Computed properties of Ni12Sn3Bi (P4/mmm)

The starting structure is a guess, made by putting other elements into a known structure and scaling its cell.

We optimised the atoms and lattice with plane-wave r2SCAN in our DFT code, keeping the symmetry. For comparison we relaxed it with PBEsol (our DFT code), the machine-learned potential PET-OMat-S and the hybrid HSE06 (our DFT code).

Computing times, on virtual CPUs of a shared AMD EPYC server
Method | k-points | One run
r2SCAN (our DFT code) | 8×8×2 | 81 s on 1 CPU
r2SCAN (VASP) | 8×8×2 | not given
PBEsol (our DFT code) | 8×8×2 | 54 s on 1 CPU
r2SCAN+rVV10 (our DFT code) | 8×8×2 | 52 s on 1 CPU
HSE06 (our DFT code) | 8×8×2 | 67 s on 8 CPUs
PET-OMat-S | n/a | under 1 s on 1 CPU
PBEsol+DMFT (w2dynamics) | 10×10×2 | not given
One run is the wall time to compute the 16-atom cell from scratch, at fixed geometry with those k-points, plus any analysis of its bands, orbitals and charges, which differs between methods. DMFT's k-points and times are for primitive cells, which can have fewer atoms, and one run covers its bands and all the iterations of its loop.

The properties listed below are for a state with no moment on Ni. HSE06 tends to make a metal's bands too wide and its moments too large, so a GGA is often nearer to measurement. The density of states is a broadened average over interpolated bands, and can be 20% or more from the value at the Fermi level itself.

The crystal is tetragonal (P4/mmm). Its primitive cell in extended XYZ format, in Å:
16
Lattice="3.7129 0 0 0 3.7129 0 0 0 14.8402" pbc="T T T"
Ni 0 0 0
Ni 0 0 7.42
Ni 0 0 3.686
Ni 0 0 11.154
Ni 0 1.856 1.833
Ni 0 1.856 13.007
Ni 1.856 0 1.833
Ni 1.856 0 13.007
Ni 0 1.856 5.491
Ni 0 1.856 9.349
Ni 1.856 0 5.491
Ni 1.856 0 9.349
Sn 1.856 1.856 0
Sn 1.856 1.856 3.645
Sn 1.856 1.856 11.196
Bi 1.856 1.856 7.42

Formation energy (eV/atom): r2SCAN gives −0.044, PBEsol gives −0.141, PET-OMat-S gives −0.098, HSE06 gives −0.095
Bulk modulus (GPa): PBEsol gives 184, PET-OMat-S gives 158
Density of states within 0.4 eV of E_F (states/eV per atom): r2SCAN gives 0.62, PBEsol gives 0.63, HSE06 gives 0.29
Shear modulus (GPa): PBEsol gives 84, PET-OMat-S gives 67

At 0 K, PBEsol finds no imaginary vibration at the zone centre.